Relaxed point defects in Ru3Si (P4/mmm)

Each is one defect in a periodic cell, named by the atoms that it adds and removes. Nearby atoms may have rearranged, and its site needn't be the most stable one. Unless it was free, the lattice is the bulk crystal's, which may come from another functional.

One interstitial H atom (HRu12Si4), relaxed in r2SCAN with the lattice free:
17
Lattice="5.6179 0 0 5.6179 5.6179 0 -14.0447 -14.0447 6.659" pbc="T T T"
H 7.025 1.419 0.008
Ru 5.588 2.856 0.008
Ru 8.462 2.856 0.008
Ru 8.462 5.6 0.008
Ru 11.206 5.6 0.008
Ru 1.407 -1.39 1.883
Ru 4.216 -1.39 1.868
Ru 4.216 1.419 1.883
Ru 7.025 1.419 1.928
Si -2.806 -5.603 3.337
Si 0.003 -5.603 3.337
Si 0.003 -2.794 3.337
Si 2.812 -2.794 3.337
Ru -1.402 -7.008 4.747
Ru -7.02 -9.817 4.792
Ru -4.211 -9.817 4.806
Ru -4.211 -7.008 4.792
